Relaxed structures: P63mc AlN(10-10) on P63mc InN(10-10)

4 cells of AlN(10-10) on 3 of InN(10-10), with [1-21-3] along [0001]; the film is strained by +3.0% and −4.3% in the plane and +0.6% along its normal. The learned potential PET-MAD placed the film on the substrate, for up to three pairs of terminations. DFT then relaxed up to 6 Å on each side of the interface, with the rest of the substrate held and the rest of the film rigid, and the same atoms of each slab alone.

The interface (56 Al, 48 In and 104 N atoms), relaxed in r2SCAN+rVV10:
208
Lattice="0 5.723 0 -10.6212 0 0 0 0 56" pbc="T T F"
N -8.852 3.538 7.288
N -5.312 3.538 7.288
N -1.771 3.538 7.288
In -8.853 5.551 7.577
In -5.313 5.551 7.577
In -1.772 5.551 7.577
In -7.081 2.881 8.219
In -3.54 2.881 8.219
In 0 2.881 8.219
N -7.083 0.724 8.303
N -3.542 0.724 8.303
N -0.002 0.724 8.303
N -7.081 3.559 10.336
N -3.541 3.559 10.336
N -0.001 3.559 10.336
In -7.082 5.714 10.404
In -3.542 5.714 10.404
In -0.001 5.714 10.404
N -8.852 0.715 11.364
N -5.312 0.715 11.364
N -1.772 0.715 11.364
In -8.851 2.888 11.354
In -5.311 2.888 11.354
In -1.771 2.888 11.354
In -8.851 0.011 13.409
In -5.311 0.011 13.409
In -1.77 0.011 13.409
N -8.851 3.566 13.409
N -5.311 3.566 13.409
N -1.77 3.566 13.409
N -7.081 0.705 14.431
N -3.54 0.705 14.431
N 0 0.705 14.431
In -7.081 2.872 14.431
In -3.54 2.872 14.431
In 0 2.872 14.431
In -7.081 0.011 16.475
In -3.54 0.011 16.475
In 0 0.011 16.475
N -7.081 3.566 16.475
N -3.54 3.566 16.475
N 0 3.566 16.475
N -8.851 0.705 17.497
N -5.311 0.705 17.497
N -1.77 0.705 17.497
In -8.851 2.872 17.497
In -5.311 2.872 17.497
In -1.77 2.872 17.497
In -8.851 0.011 19.541
In -5.311 0.011 19.541
In -1.77 0.011 19.541
N -8.851 3.566 19.541
N -5.311 3.566 19.541
N -1.77 3.566 19.541
N -7.081 0.705 20.563
N -3.54 0.705 20.563
N 0 0.705 20.563
In -7.081 2.872 20.563
In -3.54 2.872 20.563
In 0 2.872 20.563
In -7.081 0.011 22.608
In -3.54 0.011 22.608
In 0 0.011 22.608
N -7.081 3.566 22.608
N -3.54 3.566 22.608
N 0 3.566 22.608
N -8.851 0.705 23.63
N -5.311 0.705 23.63
N -1.77 0.705 23.63
In -8.851 2.872 23.63
In -5.311 2.872 23.63
In -1.77 2.872 23.63
N -5.359 3.583 25.626
In -5.333 0.016 25.712
In -8.772 0.059 25.693
N -1.858 3.541 25.673
N -8.85 3.614 25.664
In -1.76 5.708 25.661
N -10.59 0.769 26.591
In -0.035 2.922 26.604
N -3.511 0.595 26.733
In -3.62 2.81 26.68
In -7.096 2.922 26.698
N -7.048 0.751 26.869
In -10.489 0.191 28.636
N -0.108 3.753 28.579
N -7.018 3.755 28.747
In -3.409 0.185 28.846
In -7.053 0.193 29.06
In -5.015 2.913 29.126
In -8.931 3.262 29.561
N -1.532 0.739 29.747
N -8.875 1.104 29.818
In -1.642 2.914 29.888
N -3.471 4.105 29.954
N -5.217 0.923 30.134
N -4.961 0.471 31.591
Al -1.402 0.474 31.641
Al -9.261 1.516 31.633
N -10.237 3.171 31.624
Al -3.88 4.565 31.677
N -7.631 4.668 31.668
N -2.32 2.058 31.889
Al -6.665 3.182 31.891
Al -6.622 0.222 32.52
Al -9.279 4.491 32.519
N -10.329 0.353 32.559
N -7.629 1.807 32.576
Al -3.946 1.755 32.583
N -4.981 3.34 32.584
N -2.281 4.843 32.605
Al -1.229 3.238 32.678
Al -10.593 0.975 34.343
N -8.951 4.009 34.347
N -6.287 5.462 34.334
N -3.674 1.18 34.368
Al -7.954 2.399 34.375
N -0.954 2.606 34.413
Al -5.271 3.866 34.394
Al -2.621 5.324 34.379
Al -5.288 0.993 35.284
N -8.957 1.142 35.287
Al -2.615 2.427 35.28
N -6.308 2.6 35.286
Al -10.57 3.865 35.303
N -3.634 4.038 35.289
Al -7.929 5.266 35.264
N -0.986 5.465 35.303
Al -1.297 0.274 37.073
N -4.971 0.45 37.062
Al -9.262 1.704 37.073
N -2.316 1.88 37.062
Al -6.607 3.135 37.073
N -10.282 3.311 37.062
Al -3.952 4.566 37.073
N -7.627 4.742 37.062
Al -6.607 0.274 37.986
N -10.282 0.451 37.997
Al -3.952 1.705 37.986
N -7.627 1.881 37.997
Al -1.297 3.135 37.986
N -4.972 3.312 37.997
Al -9.263 4.566 37.986
N -2.316 4.743 37.997
Al -10.59 0.989 39.775
N -3.644 1.165 39.764
Al -7.935 2.42 39.775
N -0.988 2.596 39.764
Al -5.279 3.85 39.775
N -8.954 4.027 39.764
Al -2.624 5.281 39.775
N -6.299 5.457 39.764
Al -5.28 0.989 40.688
N -8.954 1.166 40.7
Al -2.624 2.42 40.688
N -6.299 2.597 40.7
Al -10.59 3.851 40.688
N -3.644 4.027 40.7
Al -7.935 5.282 40.688
N -0.989 5.458 40.7
Al -1.297 0.274 42.477
N -4.971 0.45 42.466
Al -9.262 1.704 42.477
N -2.316 1.88 42.466
Al -6.607 3.135 42.477
N -10.282 3.311 42.466
Al -3.952 4.566 42.477
N -7.627 4.742 42.466
Al -6.607 0.274 43.391
N -10.282 0.451 43.402
Al -3.952 1.705 43.391
N -7.627 1.881 43.402
Al -1.297 3.135 43.391
N -4.972 3.312 43.402
Al -9.263 4.566 43.391
N -2.316 4.743 43.402
Al -10.583 0.979 45.186
N -3.641 1.158 45.17
Al -7.928 2.41 45.186
N -0.986 2.589 45.17
Al -5.273 3.841 45.186
N -8.952 4.02 45.17
Al -2.617 5.271 45.186
N -6.296 5.451 45.17
Al -5.287 1.002 46.051
N -8.954 1.165 46.098
Al -2.631 2.433 46.051
N -6.299 2.596 46.098
Al -10.597 3.864 46.051
N -3.644 4.026 46.098
Al -7.942 5.295 46.051
N -0.988 5.457 46.098
N -4.965 0.416 47.883
N -2.309 1.847 47.883
N -10.275 3.277 47.883
N -7.62 4.708 47.883
Al -1.278 0.248 47.959
Al -9.244 1.678 47.959
Al -6.589 3.109 47.959
Al -3.934 4.54 47.959
Al -6.673 0.384 48.545
Al -4.018 1.815 48.545
Al -1.363 3.245 48.545
Al -9.329 4.676 48.545
N -10.27 0.42 48.752
N -7.615 1.851 48.752
N -4.96 3.282 48.752
N -2.304 4.713 48.752

The strained slab of P63mc AlN(10-10) alone (56 Al and 56 N atoms), relaxed in r2SCAN+rVV10:
112
Lattice="0 5.723 0 -10.6212 0 0 0 0 30.24" pbc="T T F"
N -4.98 0.396 6.582
N -2.324 1.827 6.582
N -10.29 3.258 6.582
N -7.635 4.688 6.582
Al -1.385 0.36 6.799
Al -9.351 1.79 6.799
Al -6.696 3.221 6.799
Al -4.041 4.652 6.799
Al -6.607 0.221 7.379
Al -3.952 1.651 7.379
Al -1.296 3.082 7.379
Al -9.262 4.513 7.379
N -10.297 0.389 7.466
N -7.642 1.82 7.466
N -4.986 3.25 7.466
N -2.331 4.681 7.466
N -3.663 1.136 9.244
N -1.008 2.566 9.244
N -8.973 3.997 9.244
N -6.318 5.428 9.244
Al -10.616 0.971 9.291
Al -7.961 2.402 9.291
Al -5.306 3.832 9.291
Al -2.65 5.263 9.291
Al -5.291 0.951 10.156
N -8.974 1.13 10.18
Al -2.636 2.381 10.156
N -6.318 2.561 10.18
Al -10.602 3.812 10.156
N -3.663 3.992 10.18
Al -7.947 5.243 10.156
N -1.008 5.423 10.18
N -4.991 0.421 11.949
N -2.335 1.852 11.949
N -10.301 3.283 11.949
N -7.646 4.714 11.949
Al -1.316 0.245 11.96
Al -9.282 1.676 11.96
Al -6.627 3.107 11.96
Al -3.971 4.538 11.96
Al -6.627 0.246 12.873
N -10.302 0.422 12.884
Al -3.971 1.676 12.873
N -7.646 1.853 12.884
Al -1.316 3.107 12.873
N -4.991 3.284 12.884
Al -9.282 4.538 12.873
N -2.336 4.715 12.884
Al -10.61 0.961 14.662
N -3.663 1.137 14.651
Al -7.954 2.392 14.662
N -1.008 2.567 14.651
Al -5.299 3.822 14.662
N -8.973 3.998 14.651
Al -2.643 5.253 14.662
N -6.318 5.429 14.651
Al -5.299 0.961 15.575
N -8.974 1.138 15.586
Al -2.644 2.392 15.575
N -6.319 2.568 15.586
Al -10.61 3.823 15.575
N -3.663 3.999 15.586
Al -7.954 5.253 15.575
N -1.008 5.43 15.586
Al -1.316 0.245 17.364
N -4.991 0.421 17.353
Al -9.282 1.676 17.364
N -2.335 1.852 17.353
Al -6.627 3.107 17.364
N -10.301 3.283 17.353
Al -3.971 4.538 17.364
N -7.646 4.714 17.353
Al -6.627 0.246 18.277
N -10.302 0.422 18.288
Al -3.971 1.676 18.277
N -7.646 1.853 18.288
Al -1.316 3.107 18.277
N -4.991 3.284 18.288
Al -9.282 4.538 18.277
N -2.336 4.715 18.288
Al -10.603 0.951 20.073
N -3.66 1.13 20.057
Al -7.947 2.382 20.073
N -1.005 2.561 20.057
Al -5.292 3.812 20.073
N -8.971 3.992 20.057
Al -2.637 5.243 20.073
N -6.316 5.422 20.057
Al -5.306 0.974 20.937
Al -2.651 2.405 20.937
Al -10.616 3.836 20.937
Al -7.961 5.266 20.937
N -8.974 1.137 20.985
N -6.318 2.567 20.985
N -3.663 3.998 20.985
N -1.008 5.429 20.985
Al -1.298 0.219 22.845
N -4.984 0.388 22.77
Al -9.264 1.65 22.845
N -2.329 1.819 22.77
Al -6.608 3.081 22.845
N -10.295 3.249 22.77
Al -3.953 4.512 22.845
N -7.639 4.68 22.77
Al -6.692 0.356 23.431
Al -4.037 1.786 23.431
Al -1.382 3.217 23.431
Al -9.348 4.648 23.431
N -10.29 0.392 23.639
N -7.634 1.823 23.639
N -4.979 3.254 23.639
N -2.324 4.684 23.639
